Relaxed structures from a DFT study of these cases:
- an O vacancy with added F near the interface of amorphous SiO2 on amorphous InGaZnO4 (model 2)
- an O vacancy near the interface of amorphous SiO2 on amorphous InGaZnO4 (model 2)

They can include metastable forms and reference structures, such as a clean host or a free molecule. Learned potentials proposed many of the starting structures, and made any amorphous part.

A periodic cell (FGa20In20O149Si35Zn20, charge -1), relaxed in HSE06:
245
Lattice="11 0 0 0 11 0 0 0 26.7144" pbc="T T T"
O 6.94 1.411 0.122
In 8.339 5.691 0.061
In 10.991 9.044 0.084
O 3.523 9.072 0.117
Zn 9.009 1.152 0.206
O 7.222 3.901 0.537
Zn 10.7 3.517 0.63
O 6.732 6.881 0.747
Zn 5.871 0.113 0.947
O 6.803 9.447 0.913
O 9.741 10.559 0.984
Ga 2.543 10.54 1.115
Zn 2.676 7.582 1.225
O 9.772 7.865 1.352
O 9.482 2.394 1.742
Zn 2.326 2.586 1.747
O 3.978 6.277 1.714
O 4.228 0.028 1.809
O 1.462 9.186 1.811
O 0.97 4.079 2.04
O 9.05 5.332 2.063
O 1.631 0.867 2.164
Zn 10.713 6.548 2.349
In 8.501 9.243 2.275
Zn 10.549 0.761 2.437
In 7.895 3.429 2.603
In 5.739 6.672 2.602
O 1.502 6.847 2.937
O 3.519 3.366 2.969
In 2.862 5.284 3.211
O 6.596 2.026 3.396
O 7.47 7.65 3.458
Ga 4.554 10.28 3.493
O 8.921 10.829 3.538
O 6.753 5.081 3.643
Ga 1.634 8.601 3.641
O 3.529 8.774 3.729
Ga 8.492 5.987 3.811
O 6.351 10.204 3.777
In 0.086 3.643 3.858
Zn 4.795 2.415 4.031
O 0.143 1.659 4.225
Zn 1.901 0.838 4.284
Ga 7.35 0.676 4.438
O 9.142 4.059 4.38
O 4.442 6.28 4.427
O 10.076 6.7 4.409
O 3.852 0.639 4.521
O 0.914 10.021 4.619
Zn 10.078 0.113 5.15
O 1.551 4.673 5.089
Zn 6.881 8.691 5.126
Ga 5.733 5.155 5.331
Ga 3.71 7.732 5.469
O 1.783 7.798 5.544
O 4.557 3.678 5.593
O 8.614 1.349 5.656
O 5.024 9.023 5.975
In 0.242 6.368 6.122
O 6.63 6.73 6.136
O 8.309 9.574 6.107
Ga 2.766 3.648 6.151
O 6.162 0.971 6.261
O 2.331 1.843 6.272
In 9.007 3.25 6.4
O 7.04 4.228 6.405
In 4.307 0.073 6.54
Ga 1.092 9.504 6.471
O 10.997 10.998 6.918
O 3.942 6.704 7.047
O 9.541 5.316 7.087
Zn 7.85 0.395 7.303
Zn 6.151 2.7 7.287
Ga 7.731 5.8 7.32
O 2.692 9.895 7.28
Ga 0.876 1.518 7.417
O 10.856 3.037 7.386
O 10.866 8.346 7.445
Zn 5.548 7.748 7.502
Ga 9.042 8.848 7.588
O 2.805 4.143 7.905
O 8.037 2.287 8.143
O 1.038 6.112 8.177
O 8.212 7.395 8.336
Ga 2.941 5.98 8.383
O 4.393 0.631 8.608
Zn 10.917 4.543 8.618
O 8.36 10.125 8.791
Zn 3.313 2.537 8.899
O 5.386 3.086 9.012
O 5.417 8.764 9.05
O 1.633 1.487 9.093
O 7.162 5.273 9.058
Ga 0.633 7.834 9.239
In 3.539 9.712 9.195
O 2.539 7.753 9.564
Ga 8.586 2.705 9.828
O 4.14 5.777 9.826
Ga 8.677 6.197 9.822
Ga 5.629 4.674 9.916
O 9.47 4.401 10.137
O 0.462 9.581 10.055
Zn 9.793 10.586 10.055
O 9.947 1.52 10.181
O 10.292 7.087 10.237
In 7.001 8.984 10.318
In 5.274 1.369 10.419
Ga 0.673 2 10.549
O 3.692 2.652 10.873
O 1.034 3.794 10.916
O 7.341 2.159 11.114
O 3.455 10.546 11.083
Ga 3.653 7.074 11.17
O 7.842 7.154 11.174
O 6.071 10.658 11.291
O 8.687 9.75 11.544
Ga 2.731 3.897 11.721
O 5.926 4.764 11.731
In 1.534 10.104 11.751
Zn 10.569 4.679 11.935
O 5.255 7.881 11.878
O 0.9 1.097 12.12
In 9.637 7.958 12.244
O 2.982 5.666 12.278
O 2.655 8.246 12.311
In 7.571 0.397 12.473
Zn 6.899 3.401 12.675
O 10.758 6.321 12.843
In 6.661 6.436 12.764
In 4.332 9.62 12.801
Zn 1.433 7.047 13.264
O 0.268 9.075 13.299
O 6.16 1.858 13.511
O 2.596 3.417 13.493
O 8.074 4.716 13.546
O 10.331 3.44 13.63
O 8.161 7.578 13.822
O 2.406 10.491 13.805
O 8.923 0.689 13.887
In 0.956 2.1 13.91
O 5.599 10.492 14.153
In 3.449 5.097 14.317
O 5.282 6.211 14.38
Si 1.104 9.854 14.489
Si 9.155 4.065 14.584
Si 5.597 0.989 14.765
O 0.132 0.063 15.006
O 2.155 6.499 15.16
Si 9.496 10.966 15.172
O 4.144 1.507 15.261
O 8.287 3 15.449
Si 8.159 8.09 15.354
O 8.972 9.468 15.367
O 4.023 8.229 15.481
Si 5.291 7.238 15.681
O 1.417 8.901 15.737
O 1.629 2.391 15.769
O 9.828 4.981 15.759
O 6.594 8.143 15.771
O 6.58 1.129 16.057
Si 2.547 7.804 16.088
Si 3.152 2.376 16.172
O 3.827 3.954 16.18
O 9.159 0.766 16.527
Si 7.959 1.839 16.514
O 8.841 7.202 16.496
O 5.096 6.153 16.863
Si 9.337 5.793 17.069
Si 4.596 4.738 17.433
O 3.193 1.94 17.715
O 2.7 7.719 17.668
O 5.831 3.854 17.899
O 8.144 5.046 17.863
O 7.917 2.416 18.021
O 10.479 6.083 18.171
O 0.815 0.733 18.368
Si 7.324 3.825 18.518
O 3.591 4.958 18.64
Si 3.967 8.231 18.73
Si 2.024 1.762 18.811
O 9.899 9.714 19.231
O 1.396 3.184 19.251
O 3.521 9.682 19.392
Si 0.002 10.9 19.509
Si 10.781 6.399 19.725
F 1.126 7.193 19.783
O 3.699 7.204 20.031
O 2.81 1.13 20.069
O 7.306 3.912 20.123
Si 3.731 5.617 20.131
O 10.179 1.027 20.364
O 9.71 7.38 20.442
O 1.152 10.179 20.398
O 10.983 5.003 20.52
Si 2.723 10.555 20.457
Si 1.252 3.989 20.646
Si 9.348 8.949 20.59
O 5.157 5.239 20.756
O 2.555 4.893 20.975
O 7.766 9.039 20.97
Si 6.421 4.483 21.36
O 7.923 0.52 21.828
Si 9.548 0.522 21.767
O 1.087 2.882 21.812
O 9.947 9.908 21.812
O 3.227 10.474 21.975
O 7.298 5.496 22.239
Si 7.319 10.036 22.195
O 5.857 3.261 22.252
O 5.727 9.954 22.284
O 10.141 1.469 22.924
Si 4.443 10.62 22.993
Si 0.526 2.273 23.181
O 4.872 1.121 23.389
O 9.581 4.994 23.409
O 8.79 7.402 23.37
Si 8.22 5.884 23.505
Si 5.294 2.648 23.61
O 7.907 9.76 23.691
O 1.447 1.257 24.056
O 3.944 3.38 24.184
O 0.443 3.49 24.22
O 0.911 6.01 24.293
O 3.972 9.901 24.349
Si 8.884 8.66 24.384
Si 10.746 4.899 24.496
O 6.446 2.828 24.749
O 3.196 7.369 24.783
O 7.506 5.638 24.902
O 10.324 9.134 24.857
Si 2.042 6.395 25.382
Si 4.011 8.656 25.359
O 5.579 8.273 25.476
Si 1.221 1.299 25.672
Si 3.458 3.549 25.713
O 8.161 8.187 25.785
O 2.764 4.991 25.9
O 10.197 4.904 26.041
O 10.793 1.845 26.19
O 2.371 2.41 26.272
O 1.55 10.843 26.274
Si 6.343 2.878 26.367
O 1.308 7.162 26.594
Si 6.75 8.222 26.552
O 4.749 3.186 26.662
